Relaxed structures from a DFT study of the CsCl-type RuSi(110) / 3.3 O atoms per nm² / CsCl-type RuSi(110) junction

They can include metastable forms and reference structures, such as a clean host or a free molecule. Learned potentials proposed many of the starting structures, and made any amorphous part.

The stack (O2Ru48Si48), relaxed in r2SCAN under constraints:
98
Lattice="7.1371 0 0 2.379 8.4111 0 0 0 32" pbc="T T F"
Si 3.569 0 6.5
Ru 5.948 0.841 6.5
Si 1.19 1.682 6.5
Ru 3.569 2.523 6.5
Si 5.948 3.364 6.5
Ru 1.19 4.206 6.5
Si 3.569 5.047 6.5
Ru 5.948 5.888 6.5
Si 8.327 6.729 6.5
Ru 3.569 7.57 6.5
Si 0 0 8.56
Ru 2.379 0.841 8.56
Si 4.758 1.682 8.56
Ru 7.137 2.523 8.56
Si 2.379 3.364 8.56
Ru 4.758 4.206 8.56
Si 7.137 5.047 8.56
Ru 2.379 5.888 8.56
Si 4.758 6.729 8.56
Ru 7.137 7.57 8.56
Ru 5.952 0.844 10.595
Si 1.196 1.666 10.632
Ru 3.579 2.539 10.587
Si 5.94 3.362 10.62
Ru 8.305 4.186 10.613
Si 3.567 5.057 10.635
Ru 5.952 5.892 10.591
Si 8.313 6.748 10.636
Ru 3.568 7.571 10.589
Si 5.968 8.409 10.635
Ru 2.361 0.877 12.605
Ru 4.779 4.196 12.64
Ru 2.406 5.865 12.607
Ru 7.129 7.556 12.606
Si 4.738 1.66 12.718
Ru 7.079 2.461 12.687
Si 2.375 3.364 12.658
Si 7.19 5.041 12.716
Si 4.742 6.775 12.677
Si 2.375 8.382 12.721
Si 1.216 1.641 14.716
Ru 3.568 2.595 14.663
Si 5.91 3.378 14.741
Ru 1.185 4.127 14.676
Si 3.547 5.09 14.698
Ru 5.918 5.828 14.676
Ru 3.611 7.594 14.671
O 7.245 7.729 14.897
Si 4.318 0.725 15.741
Si 8.758 7.675 15.706
O 5.831 0.67 16.55
Si 2.391 3.31 16.749
Si 7.166 5.022 16.706
Si 4.723 6.759 16.731
Ru 2.328 0.806 16.776
Ru 7.157 2.572 16.771
Ru 4.754 4.272 16.771
Ru 2.37 5.804 16.784
Si 3.563 0.018 18.726
Si 5.886 3.359 18.731
Si 8.338 6.74 18.729
Ru 5.947 0.843 18.841
Si 1.196 1.624 18.77
Ru 3.533 2.535 18.84
Ru 8.297 4.204 18.807
Si 3.564 5.036 18.789
Ru 5.996 5.939 18.76
Ru 3.578 7.523 18.842
Si 4.763 1.651 20.811
Si 2.371 3.343 20.812
Ru 4.771 4.214 20.834
Si 7.135 5.038 20.827
Si 4.743 6.734 20.815
Si 9.486 8.402 20.812
Ru 2.37 0.829 20.858
Ru 7.123 2.507 20.856
Ru 2.359 5.861 20.86
Ru 7.123 7.556 20.852
Ru 5.938 0.83 22.887
Si 1.18 1.671 22.887
Ru 3.559 2.512 22.887
Si 5.938 3.353 22.887
Ru 8.317 4.194 22.887
Si 3.559 5.035 22.887
Ru 5.938 5.877 22.887
Si 8.317 6.718 22.887
Ru 3.559 7.559 22.887
Si 5.938 8.4 22.887
Ru 2.37 0.83 24.947
Si 4.749 1.671 24.947
Ru 7.128 2.512 24.947
Si 2.37 3.353 24.947
Ru 4.749 4.194 24.947
Si 7.128 5.035 24.947
Ru 2.37 5.877 24.947
Si 4.749 6.718 24.947
Ru 7.128 7.559 24.947
Si 9.507 8.4 24.947

The stack (O2Ru48Si48), relaxed in r2SCAN under constraints:
98
Lattice="7.1371 0 0 2.379 8.4111 0 0 0 32" pbc="T T F"
Si 3.569 0 6.5
Ru 5.948 0.841 6.5
Si 1.19 1.682 6.5
Ru 3.569 2.523 6.5
Si 5.948 3.364 6.5
Ru 1.19 4.206 6.5
Si 3.569 5.047 6.5
Ru 5.948 5.888 6.5
Si 8.327 6.729 6.5
Ru 3.569 7.57 6.5
Si 0 0 8.56
Ru 2.379 0.841 8.56
Si 4.758 1.682 8.56
Ru 7.137 2.523 8.56
Si 2.379 3.364 8.56
Ru 4.758 4.206 8.56
Si 7.137 5.047 8.56
Ru 2.379 5.888 8.56
Si 4.758 6.729 8.56
Ru 7.137 7.57 8.56
Ru 5.944 0.833 10.607
Si 1.2 1.661 10.629
Ru 3.584 2.537 10.592
Si 5.938 3.363 10.618
Ru 8.31 4.186 10.605
Si 3.568 5.063 10.628
Ru 5.96 5.902 10.584
Si 8.309 6.749 10.638
Ru 3.569 7.573 10.592
Si 5.961 8.408 10.646
Ru 2.358 0.886 12.613
Si 2.373 3.376 12.631
Ru 4.784 4.224 12.626
Ru 2.4 5.869 12.605
Ru 7.114 7.536 12.637
Ru 7.078 2.468 12.672
Si 7.179 5.032 12.683
Si 4.706 6.796 12.699
Si 9.487 8.393 12.748
Si 4.749 1.63 12.753
Ru 3.583 2.637 14.647
Si 1.268 1.637 14.711
Si 5.957 3.383 14.686
Ru 1.176 4.133 14.656
Si 3.554 5.094 14.677
Ru 5.921 5.845 14.694
Ru 3.57 7.622 14.695
O 7.203 7.558 14.773
Si 8.588 7.682 15.619
O 5.864 0.683 16.566
Si 4.49 1.677 16.572
Si 2.369 3.373 16.722
Si 7.201 5.035 16.693
Si 4.767 6.793 16.702
Ru 2.372 0.821 16.774
Ru 7.213 2.563 16.775
Ru 4.805 4.138 16.756
Ru 2.419 5.822 16.755
Si 1.262 1.575 18.74
Ru 6.04 5.868 18.732
Si 8.389 6.707 18.719
Si 5.987 8.354 18.728
Ru 6.029 0.796 18.846
Ru 3.645 2.464 18.787
Si 5.986 3.335 18.765
Ru 1.254 4.167 18.803
Si 3.617 5.011 18.76
Ru 3.64 7.487 18.84
Ru 2.442 0.803 20.84
Si 4.828 1.611 20.813
Si 2.423 3.314 20.827
Ru 4.823 4.162 20.822
Si 7.195 5 20.828
Si 4.797 6.69 20.817
Ru 7.181 7.506 20.834
Si 2.42 8.358 20.823
Ru 7.193 2.472 20.851
Ru 2.424 5.825 20.856
Ru 6 0.79 22.882
Si 1.242 1.632 22.882
Ru 3.621 2.473 22.882
Si 6 3.314 22.882
Ru 1.242 4.155 22.882
Si 3.621 4.996 22.882
Ru 6 5.837 22.882
Si 8.379 6.678 22.882
Ru 3.621 7.519 22.882
Si 6 8.36 22.882
Ru 2.431 0.79 24.943
Si 4.81 1.632 24.943
Ru 7.189 2.473 24.943
Si 2.431 3.314 24.943
Ru 4.81 4.155 24.943
Si 7.189 4.996 24.943
Ru 2.431 5.837 24.943
Si 4.81 6.678 24.943
Ru 7.189 7.519 24.943
Si 2.431 8.36 24.943

The stack (O2Ru48Si48), relaxed in r2SCAN under constraints:
98
Lattice="7.1371 0 0 2.379 8.4111 0 0 0 32" pbc="T T F"
Si 3.569 0 6.5
Ru 5.948 0.841 6.5
Si 1.19 1.682 6.5
Ru 3.569 2.523 6.5
Si 5.948 3.364 6.5
Ru 1.19 4.206 6.5
Si 3.569 5.047 6.5
Ru 5.948 5.888 6.5
Si 8.327 6.729 6.5
Ru 3.569 7.57 6.5
Si 0 0 8.56
Ru 2.379 0.841 8.56
Si 4.758 1.682 8.56
Ru 7.137 2.523 8.56
Si 2.379 3.364 8.56
Ru 4.758 4.206 8.56
Si 7.137 5.047 8.56
Ru 2.379 5.888 8.56
Si 4.758 6.729 8.56
Ru 7.137 7.57 8.56
Ru 5.95 0.84 10.607
Si 1.199 1.665 10.634
Ru 3.584 2.545 10.589
Si 5.939 3.361 10.616
Ru 8.304 4.183 10.611
Si 3.566 5.057 10.635
Ru 5.955 5.898 10.593
Si 8.32 6.742 10.64
Ru 3.564 7.572 10.587
Si 5.969 8.41 10.634
Ru 2.37 0.876 12.595
Ru 2.407 5.86 12.606
Si 4.736 6.775 12.643
Ru 7.123 7.545 12.624
Si 4.752 1.647 12.732
Ru 7.091 2.463 12.69
Si 2.405 3.36 12.673
Ru 4.793 4.202 12.651
Si 7.205 5.02 12.695
Si 9.479 8.381 12.758
Ru 5.953 5.886 14.646
Ru 3.612 7.581 14.644
Si 1.24 1.669 14.67
Ru 3.6 2.571 14.678
Si 5.92 3.417 14.733
Ru 1.205 4.139 14.675
Si 3.537 5.117 14.693
O 7.136 7.655 14.756
Si 4.394 0.578 15.618
O 5.825 0.742 16.573
Si 2.466 8.188 16.551
Si 2.395 3.344 16.733
Ru 4.765 4.311 16.744
Si 7.164 5.11 16.676
Si 4.816 6.764 16.686
Ru 2.304 0.848 16.751
Ru 7.145 2.64 16.778
Ru 2.355 5.853 16.787
Si 3.524 0.077 18.724
Si 5.852 3.426 18.733
Si 3.511 5.095 18.747
Si 8.258 6.78 18.731
Ru 5.879 0.927 18.849
Si 1.164 1.723 18.77
Ru 3.492 2.604 18.827
Ru 8.242 4.274 18.811
Ru 5.91 6.007 18.768
Ru 3.475 7.637 18.767
Si 7.053 0.062 20.81
Ru 2.309 0.887 20.837
Si 4.705 1.727 20.827
Si 2.323 3.417 20.806
Ru 4.712 4.281 20.83
Si 7.086 5.101 20.831
Ru 2.32 5.95 20.836
Si 4.698 6.793 20.824
Ru 7.068 7.626 20.847
Ru 7.071 2.578 20.857
Si 3.507 0.058 22.883
Ru 5.887 0.899 22.883
Si 1.128 1.74 22.883
Ru 3.507 2.581 22.883
Si 5.887 3.423 22.883
Ru 8.266 4.264 22.883
Si 3.507 5.105 22.883
Ru 5.887 5.946 22.883
Si 8.266 6.787 22.883
Ru 3.507 7.628 22.883
Si 7.076 0.058 24.943
Ru 2.318 0.899 24.943
Si 4.697 1.74 24.943
Ru 7.076 2.581 24.943
Si 2.318 3.423 24.943
Ru 4.697 4.264 24.943
Si 7.076 5.105 24.943
Ru 2.318 5.946 24.943
Si 4.697 6.787 24.943
Ru 7.076 7.628 24.943

The stack (O2Ru49Si49), relaxed in r2SCAN under constraints:
100
Lattice="7.1371 0 0 2.379 8.4111 0 0 0 32" pbc="T T F"
Si 3.569 0 6.5
Ru 5.948 0.841 6.5
Si 1.19 1.682 6.5
Ru 3.569 2.523 6.5
Si 5.948 3.364 6.5
Ru 1.19 4.206 6.5
Si 3.569 5.047 6.5
Ru 5.948 5.888 6.5
Si 8.327 6.729 6.5
Ru 3.569 7.57 6.5
Si 0 0 8.56
Ru 2.379 0.841 8.56
Si 4.758 1.682 8.56
Ru 7.137 2.523 8.56
Si 2.379 3.364 8.56
Ru 4.758 4.206 8.56
Si 7.137 5.047 8.56
Ru 2.379 5.888 8.56
Si 4.758 6.729 8.56
Ru 7.137 7.57 8.56
Si 3.582 0.003 10.643
Ru 5.95 0.828 10.605
Si 1.191 1.682 10.616
Ru 3.591 2.555 10.578
Si 5.949 3.358 10.62
Ru 8.298 4.184 10.611
Si 3.561 5.046 10.623
Ru 5.946 5.882 10.609
Si 8.317 6.729 10.607
Ru 3.576 7.58 10.606
Ru 2.42 0.931 12.596
Ru 2.404 5.836 12.602
Si 4.749 6.727 12.642
Si 4.743 1.675 12.716
Ru 7.1 2.465 12.683
Si 2.376 3.359 12.682
Ru 4.783 4.198 12.665
Si 7.139 5.096 12.728
Ru 7.106 7.563 12.655
Si 9.463 8.368 12.693
Ru 3.726 7.761 14.536
Ru 8.211 4.131 14.688
Si 3.581 5.077 14.692
Ru 5.908 0.825 14.792
Si 1.117 1.741 14.823
Ru 3.55 2.602 14.752
Si 5.923 3.314 14.775
Ru 5.831 5.844 14.789
Si 6.024 8.384 14.773
O 2.213 5.644 15.619
Si 9.007 7.224 16.02
Ru 2.403 0.973 16.839
Si 4.747 1.631 16.871
Ru 7.093 2.58 16.883
Si 2.348 3.336 16.919
Ru 4.672 4.136 16.94
Si 7.036 5.008 16.882
Si 4.814 6.484 16.86
O 3.353 7.378 16.888
Ru 6.955 7.546 16.945
Si 1.062 1.668 18.89
Ru 8.244 4.264 18.935
Si 3.449 5.036 18.942
Si 8.215 6.747 18.936
Si 3.457 0.024 18.965
Ru 5.822 0.86 19.007
Ru 3.452 2.537 19.004
Si 5.86 3.342 18.954
Ru 5.82 5.887 18.978
Ru 3.459 7.597 19.095
Si 4.662 1.673 21.013
Ru 7.049 2.537 21.02
Si 2.281 3.359 21.033
Ru 4.655 4.211 21.035
Si 7.039 5.044 21.044
Si 4.632 6.735 21.04
Ru 7.022 7.559 21.034
Si 9.412 8.406 21.043
Ru 2.276 0.85 21.062
Ru 2.257 5.874 21.054
Si 3.464 0.001 23.087
Ru 5.843 0.842 23.087
Si 1.085 1.683 23.087
Ru 3.464 2.524 23.087
Si 5.843 3.365 23.087
Ru 8.222 4.206 23.087
Si 3.464 5.047 23.087
Ru 5.843 5.889 23.087
Si 8.222 6.73 23.087
Ru 3.464 7.571 23.087
Si 7.032 0.001 25.148
Ru 2.274 0.842 25.148
Si 4.653 1.683 25.148
Ru 7.032 2.524 25.148
Si 2.274 3.365 25.148
Ru 4.653 4.206 25.148
Si 7.032 5.047 25.148
Ru 2.274 5.889 25.148
Si 4.653 6.73 25.148
Ru 7.032 7.571 25.148

The stack (O2Ru48Si48), relaxed in r2SCAN under constraints:
98
Lattice="7.1371 0 0 2.379 8.4111 0 0 0 32" pbc="T T F"
Si 3.569 0 6.5
Ru 5.948 0.841 6.5
Si 1.19 1.682 6.5
Ru 3.569 2.523 6.5
Si 5.948 3.364 6.5
Ru 1.19 4.206 6.5
Si 3.569 5.047 6.5
Ru 5.948 5.888 6.5
Si 8.327 6.729 6.5
Ru 3.569 7.57 6.5
Si 0 0 8.56
Ru 2.379 0.841 8.56
Si 4.758 1.682 8.56
Ru 7.137 2.523 8.56
Si 2.379 3.364 8.56
Ru 4.758 4.206 8.56
Si 7.137 5.047 8.56
Ru 2.379 5.888 8.56
Si 4.758 6.729 8.56
Ru 7.137 7.57 8.56
Ru 5.948 0.84 10.588
Si 1.187 1.677 10.613
Ru 3.569 2.524 10.603
Si 5.953 3.358 10.63
Ru 8.321 4.205 10.594
Si 3.56 5.058 10.632
Ru 5.948 5.88 10.592
Si 8.328 6.733 10.622
Ru 3.579 7.587 10.597
Si 5.958 8.406 10.643
Ru 7.135 2.49 12.629
Ru 4.767 4.206 12.636
Ru 2.411 5.881 12.613
Ru 7.114 7.585 12.618
Ru 2.364 0.853 12.667
Si 4.749 1.685 12.712
Si 2.383 3.358 12.699
Si 7.185 5.087 12.688
Si 4.738 6.728 12.695
Si 9.484 8.378 12.728
Ru 8.297 4.158 14.596
Ru 5.887 5.886 14.642
Ru 5.947 0.865 14.726
Ru 3.616 2.534 14.696
Si 5.947 3.358 14.73
Ru 3.61 7.591 14.729
Si 6.021 8.41 14.713
Si 1.239 1.724 14.844
Si 3.552 5.076 14.75
O 7.833 5.976 15.913
Si 8.798 7.375 15.985
Ru 2.557 0.766 16.788
Si 4.777 1.776 16.766
Ru 7.123 2.541 16.798
Ru 4.827 4.323 16.791
Si 4.725 6.785 16.766
Si 7.14 4.861 17.004
O 8.844 7.471 17.689
Si 1.277 1.696 18.661
Si 3.508 5.012 18.746
Si 3.593 0.01 18.837
Ru 5.999 0.928 18.909
Ru 3.594 2.537 18.887
Si 5.924 3.346 18.873
Ru 5.935 5.912 18.876
Ru 3.648 7.619 18.901
Ru 8.304 4.194 18.963
Si 8.199 6.547 18.965
Si 0.009 0.026 20.921
Ru 2.398 0.857 20.934
Si 4.76 1.713 20.861
Si 2.394 3.351 20.926
Ru 4.743 4.242 20.93
Si 7.123 5.028 20.938
Ru 2.38 5.93 20.908
Si 4.744 6.758 20.897
Ru 7.146 7.591 20.898
Ru 7.119 2.532 20.977
Si 3.568 0.017 22.968
Ru 5.947 0.859 22.968
Si 1.189 1.7 22.968
Ru 3.568 2.541 22.968
Si 5.947 3.382 22.968
Ru 8.326 4.223 22.968
Si 3.568 5.064 22.968
Ru 5.947 5.905 22.968
Si 8.326 6.746 22.968
Ru 3.568 7.587 22.968
Si 7.136 0.017 25.029
Ru 2.378 0.859 25.029
Si 4.757 1.7 25.029
Ru 7.136 2.541 25.029
Si 2.378 3.382 25.029
Ru 4.757 4.223 25.029
Si 7.136 5.064 25.029
Ru 2.378 5.905 25.029
Si 4.757 6.746 25.029
Ru 7.136 7.587 25.029

The stack (O2Ru49Si49), relaxed in r2SCAN under constraints:
100
Lattice="7.1371 0 0 2.379 8.4111 0 0 0 32" pbc="T T F"
Si 3.569 0 6.5
Ru 5.948 0.841 6.5
Si 1.19 1.682 6.5
Ru 3.569 2.523 6.5
Si 5.948 3.364 6.5
Ru 1.19 4.206 6.5
Si 3.569 5.047 6.5
Ru 5.948 5.888 6.5
Si 8.327 6.729 6.5
Ru 3.569 7.57 6.5
Si 0 0 8.56
Ru 2.379 0.841 8.56
Si 4.758 1.682 8.56
Ru 7.137 2.523 8.56
Si 2.379 3.364 8.56
Ru 4.758 4.206 8.56
Si 7.137 5.047 8.56
Ru 2.379 5.888 8.56
Si 4.758 6.729 8.56
Ru 7.137 7.57 8.56
Si 3.574 0 10.619
Ru 5.934 0.828 10.601
Si 1.187 1.683 10.602
Ru 3.579 2.541 10.612
Si 5.946 3.363 10.608
Ru 8.324 4.206 10.606
Si 3.567 5.053 10.61
Ru 5.943 5.887 10.612
Si 8.328 6.729 10.611
Ru 3.566 7.573 10.605
Ru 2.389 0.858 12.633
Ru 7.116 2.5 12.627
Si 7.129 0.007 12.679
Si 4.759 1.676 12.717
Si 2.388 3.352 12.667
Ru 4.762 4.23 12.688
Si 7.141 5.049 12.669
Ru 2.371 5.888 12.659
Si 4.75 6.744 12.684
Ru 7.129 7.556 12.672
Ru 1.172 4.135 14.642
Ru 3.586 7.632 14.614
Si 3.576 0.046 14.745
Ru 5.905 0.857 14.706
Ru 3.57 2.552 14.72
Si 5.925 3.376 14.744
Si 1.1 1.702 14.81
Si 3.538 5.06 14.761
Ru 5.96 5.913 14.771
Si 8.407 6.761 14.817
O 8.534 6.343 16.507
Ru 2.357 1.049 16.844
Si 4.77 1.702 16.831
Ru 7.073 2.668 16.823
Si 2.362 3.46 16.82
Ru 4.651 4.235 16.81
Si 7.348 5.089 16.794
Si 4.923 6.556 16.824
O 3.606 7.539 16.806
Ru 6.959 7.733 16.868
Si 1.086 1.773 18.846
Si 3.492 5.131 18.845
Si 3.53 0.101 18.905
Ru 3.523 2.623 18.923
Si 5.901 3.43 18.896
Ru 8.296 4.295 18.923
Ru 5.91 5.947 18.897
Ru 5.884 0.938 18.956
Si 8.291 6.853 18.951
Ru 3.519 7.663 19.003
Si 4.724 1.755 20.944
Si 7.104 0.072 20.974
Ru 2.346 0.916 20.993
Ru 7.11 2.597 20.982
Si 2.352 3.427 20.977
Ru 4.721 4.287 20.968
Si 7.103 5.112 20.99
Ru 2.331 5.954 20.998
Si 4.701 6.805 20.958
Ru 7.085 7.629 20.981
Si 3.529 0.072 23.029
Ru 5.908 0.913 23.029
Si 1.15 1.754 23.029
Ru 3.529 2.596 23.029
Si 5.908 3.437 23.029
Ru 8.287 4.278 23.029
Si 3.529 5.119 23.029
Ru 5.908 5.96 23.029
Si 8.287 6.801 23.029
Ru 3.529 7.642 23.029
Si 7.097 0.072 25.089
Ru 2.339 0.913 25.089
Si 4.718 1.754 25.089
Ru 7.097 2.596 25.089
Si 2.339 3.437 25.089
Ru 4.718 4.278 25.089
Si 7.097 5.119 25.089
Ru 2.339 5.96 25.089
Si 4.718 6.801 25.089
Ru 7.097 7.642 25.089

The stack (O2Ru49Si49), relaxed in r2SCAN under constraints:
100
Lattice="7.1371 0 0 2.379 8.4111 0 0 0 32" pbc="T T F"
Si 3.569 0 6.5
Ru 5.948 0.841 6.5
Si 1.19 1.682 6.5
Ru 3.569 2.523 6.5
Si 5.948 3.364 6.5
Ru 1.19 4.206 6.5
Si 3.569 5.047 6.5
Ru 5.948 5.888 6.5
Si 8.327 6.729 6.5
Ru 3.569 7.57 6.5
Si 0 0 8.56
Ru 2.379 0.841 8.56
Si 4.758 1.682 8.56
Ru 7.137 2.523 8.56
Si 2.379 3.364 8.56
Ru 4.758 4.206 8.56
Si 7.137 5.047 8.56
Ru 2.379 5.888 8.56
Si 4.758 6.729 8.56
Ru 7.137 7.57 8.56
Si 3.573 0.006 10.617
Ru 5.947 0.847 10.608
Si 1.185 1.688 10.614
Si 5.954 3.361 10.604
Ru 1.186 4.194 10.568
Si 3.559 5.05 10.599
Ru 5.948 5.888 10.604
Si 8.332 6.734 10.609
Ru 3.595 7.604 10.63
Ru 3.549 2.493 10.661
Ru 2.351 5.83 12.534
Ru 7.138 2.536 12.629
Ru 7.193 7.563 12.645
Si 7.126 0.051 12.678
Si 4.72 1.665 12.745
Si 2.378 3.354 12.715
Ru 4.749 4.218 12.663
Si 7.144 5.045 12.678
Si 4.828 6.721 12.655
Ru 2.35 0.763 12.846
Ru 6.007 0.943 14.726
Si 1.132 1.761 14.748
Ru 6.03 5.853 14.682
O 2.617 6.284 14.656
Ru 3.567 2.623 14.762
Si 5.956 3.381 14.793
Ru 8.263 4.104 14.761
Si 3.774 5.011 14.837
Si 8.181 6.985 14.785
Si 5.102 7.992 15.002
O 3.788 7.784 16.09
Si 7.105 0.05 16.825
Si 4.741 1.769 16.831
Ru 7.176 7.67 16.824
Ru 7.126 2.531 16.896
Si 2.361 3.407 16.858
Ru 4.758 4.219 16.863
Si 7.062 5.157 16.863
Ru 2.437 1.025 16.987
Ru 2.249 5.812 16.988
Si 3.531 0.018 18.897
Ru 5.875 0.923 18.936
Si 5.924 3.437 18.933
Si 3.581 5.178 18.884
Si 8.289 6.811 18.905
Si 1.14 1.775 18.966
Ru 3.557 2.661 18.966
Ru 8.252 4.239 18.981
Ru 5.924 5.967 18.96
Ru 3.498 7.706 19.004
Si 7.097 0.079 20.977
Ru 2.347 0.948 21.008
Si 4.708 1.773 20.985
Ru 7.074 2.593 21.015
Si 2.339 3.461 20.986
Ru 4.71 4.312 21.014
Si 7.075 5.145 20.965
Ru 2.318 5.968 20.992
Si 4.714 6.817 20.995
Ru 7.088 7.667 20.997
Si 3.518 0.092 23.044
Ru 5.897 0.933 23.044
Si 1.139 1.774 23.044
Ru 3.518 2.615 23.044
Si 5.897 3.456 23.044
Ru 8.276 4.297 23.044
Si 3.518 5.138 23.044
Ru 5.897 5.979 23.044
Si 8.276 6.821 23.044
Ru 3.518 7.662 23.044
Si 7.087 0.092 25.104
Ru 2.329 0.933 25.104
Si 4.708 1.774 25.104
Ru 7.087 2.615 25.104
Si 2.329 3.456 25.104
Ru 4.708 4.297 25.104
Si 7.087 5.138 25.104
Ru 2.329 5.979 25.104
Si 4.708 6.821 25.104
Ru 7.087 7.662 25.104

The stack (O2Ru49Si49), relaxed in r2SCAN under constraints:
100
Lattice="7.1371 0 0 2.379 8.4111 0 0 0 32" pbc="T T F"
Si 3.569 0 6.5
Ru 5.948 0.841 6.5
Si 1.19 1.682 6.5
Ru 3.569 2.523 6.5
Si 5.948 3.364 6.5
Ru 1.19 4.206 6.5
Si 3.569 5.047 6.5
Ru 5.948 5.888 6.5
Si 8.327 6.729 6.5
Ru 3.569 7.57 6.5
Si 0 0 8.56
Ru 2.379 0.841 8.56
Si 4.758 1.682 8.56
Ru 7.137 2.523 8.56
Si 2.379 3.364 8.56
Ru 4.758 4.206 8.56
Si 7.137 5.047 8.56
Ru 2.379 5.888 8.56
Si 4.758 6.729 8.56
Ru 7.137 7.57 8.56
Si 3.559 0.005 10.636
Ru 5.935 0.825 10.593
Si 1.19 1.681 10.625
Ru 3.568 2.529 10.59
Si 5.947 3.363 10.635
Ru 1.193 4.207 10.597
Si 3.555 5.042 10.627
Ru 5.957 5.899 10.603
Si 8.327 6.722 10.626
Ru 3.562 7.564 10.578
Ru 2.399 0.8 12.599
Ru 7.097 2.54 12.598
Ru 4.737 4.221 12.628
Ru 2.385 5.896 12.634
Si 0.022 0.05 12.665
Si 4.759 1.686 12.704
Si 7.108 5.065 12.704
Si 4.734 6.744 12.698
Ru 7.155 7.571 12.676
Si 2.329 3.347 12.764
Ru 3.558 2.487 14.649
Ru 5.929 0.8 14.722
Si 5.909 3.307 14.743
Ru 8.234 4.26 14.674
Ru 5.829 5.868 14.68
Ru 3.463 7.486 14.712
Si 5.985 8.383 14.747
Si 3.505 4.999 14.786
Si 8.255 6.668 14.818
O 0.675 0.905 15.485
Si 2.127 1.322 16.135
Si 7.299 3.51 16.773
Si 5.147 5.047 16.898
Si 5.159 0.021 16.973
Ru 5.212 2.521 17.047
Ru 2.895 4.211 17.047
Si 2.863 6.615 16.96
Ru 5.244 7.584 17.011
Ru 7.638 5.895 17.086
O 1.444 2.436 17.219
Si 6.382 1.647 19.018
Si 4.056 3.273 19.044
Si 6.401 6.69 19.04
Ru 8.878 7.608 19.016
Si 4.064 8.387 18.974
Ru 6.436 4.147 19.111
Si 1.657 5.025 19.058
Ru 4.051 5.836 19.082
Ru 4.049 0.76 19.153
Ru 1.679 2.489 19.277
Si 5.217 5.004 21.122
Ru 7.621 5.872 21.123
Si 2.86 6.694 21.119
Si 7.613 8.379 21.109
Ru 0.451 0.777 21.186
Si 2.856 1.621 21.16
Ru 5.23 2.493 21.161
Si 7.601 3.324 21.156
Ru 2.855 4.183 21.189
Ru 5.217 7.506 21.162
Ru 4.04 0.801 23.199
Si 6.419 1.642 23.199
Ru 1.661 2.483 23.199
Si 4.04 3.324 23.199
Ru 6.419 4.165 23.199
Si 1.661 5.006 23.199
Ru 4.04 5.847 23.199
Si 6.419 6.689 23.199
Ru 8.798 7.53 23.199
Si 4.04 8.371 23.199
Ru 0.472 0.801 25.26
Si 2.851 1.642 25.26
Ru 5.23 2.483 25.26
Si 7.609 3.324 25.26
Ru 2.851 4.165 25.26
Si 5.23 5.006 25.26
Ru 7.609 5.847 25.26
Si 2.851 6.689 25.26
Ru 5.23 7.53 25.26
Si 7.609 8.371 25.26

The stack (O2Ru49Si49), relaxed in r2SCAN under constraints:
100
Lattice="7.1371 0 0 2.379 8.4111 0 0 0 32" pbc="T T F"
Si 3.569 0 6.5
Ru 5.948 0.841 6.5
Si 1.19 1.682 6.5
Ru 3.569 2.523 6.5
Si 5.948 3.364 6.5
Ru 1.19 4.206 6.5
Si 3.569 5.047 6.5
Ru 5.948 5.888 6.5
Si 8.327 6.729 6.5
Ru 3.569 7.57 6.5
Si 0 0 8.56
Ru 2.379 0.841 8.56
Si 4.758 1.682 8.56
Ru 7.137 2.523 8.56
Si 2.379 3.364 8.56
Ru 4.758 4.206 8.56
Si 7.137 5.047 8.56
Ru 2.379 5.888 8.56
Si 4.758 6.729 8.56
Ru 7.137 7.57 8.56
Ru 5.946 0.84 10.598
Si 1.178 1.689 10.596
Ru 3.572 2.526 10.627
Si 5.952 3.375 10.613
Ru 8.325 4.208 10.584
Si 3.554 5.059 10.629
Ru 5.934 5.875 10.612
Si 8.321 6.727 10.614
Ru 3.572 7.585 10.611
Si 5.958 8.395 10.629
Ru 7.141 2.54 12.614
Ru 2.389 5.856 12.617
Ru 7.102 7.574 12.631
Ru 2.351 0.856 12.671
Si 4.776 1.669 12.673
Si 2.367 3.371 12.668
Ru 4.777 4.223 12.704
Si 7.168 5.078 12.729
Si 4.735 6.726 12.721
Si 9.48 8.366 12.691
Ru 6 0.936 14.617
Ru 3.601 2.515 14.727
Si 5.944 3.407 14.744
Ru 1.198 4.117 14.718
Si 3.519 5.059 14.745
Ru 3.548 7.517 14.722
Si 5.833 8.407 14.657
Si 1.167 1.661 14.755
Ru 6.041 5.946 14.801
Si 8.028 7.154 15.684
O 5.57 0.196 16.675
Ru 2.302 0.913 16.745
Si 4.628 1.66 16.78
Ru 7.082 2.564 16.82
Si 2.36 3.341 16.801
Ru 4.74 4.215 16.807
Si 7.147 4.91 16.803
Si 4.631 6.749 16.778
Ru 2.325 5.739 16.883
O 6.119 7.257 17.613
Si 1.169 1.515 18.817
Ru 5.975 0.729 18.946
Ru 3.599 2.397 18.86
Si 5.955 3.217 18.892
Ru 1.228 4.044 18.941
Si 3.57 4.933 18.902
Si 5.928 8.36 18.939
Ru 5.934 5.636 18.998
Si 8.421 6.566 18.953
Ru 3.573 7.44 18.984
Si 4.791 1.521 20.945
Ru 7.123 7.402 20.943
Ru 2.405 0.72 20.971
Ru 7.158 2.365 20.99
Si 2.386 3.215 20.976
Ru 4.757 4.018 20.995
Si 7.139 4.876 20.973
Ru 2.384 5.733 21.001
Si 4.747 6.594 20.964
Si 2.367 8.278 20.973
Ru 5.956 0.687 23.026
Si 1.198 1.528 23.026
Ru 3.577 2.369 23.026
Si 5.956 3.21 23.026
Ru 1.198 4.051 23.026
Si 3.577 4.892 23.026
Ru 5.956 5.733 23.026
Si 8.335 6.574 23.026
Ru 3.577 7.415 23.026
Si 5.956 8.257 23.026
Ru 2.387 0.687 25.086
Si 4.766 1.528 25.086
Ru 7.145 2.369 25.086
Si 2.387 3.21 25.086
Ru 4.766 4.051 25.086
Si 7.145 4.892 25.086
Ru 2.387 5.733 25.086
Si 4.766 6.574 25.086
Ru 7.145 7.415 25.086
Si 2.387 8.257 25.086
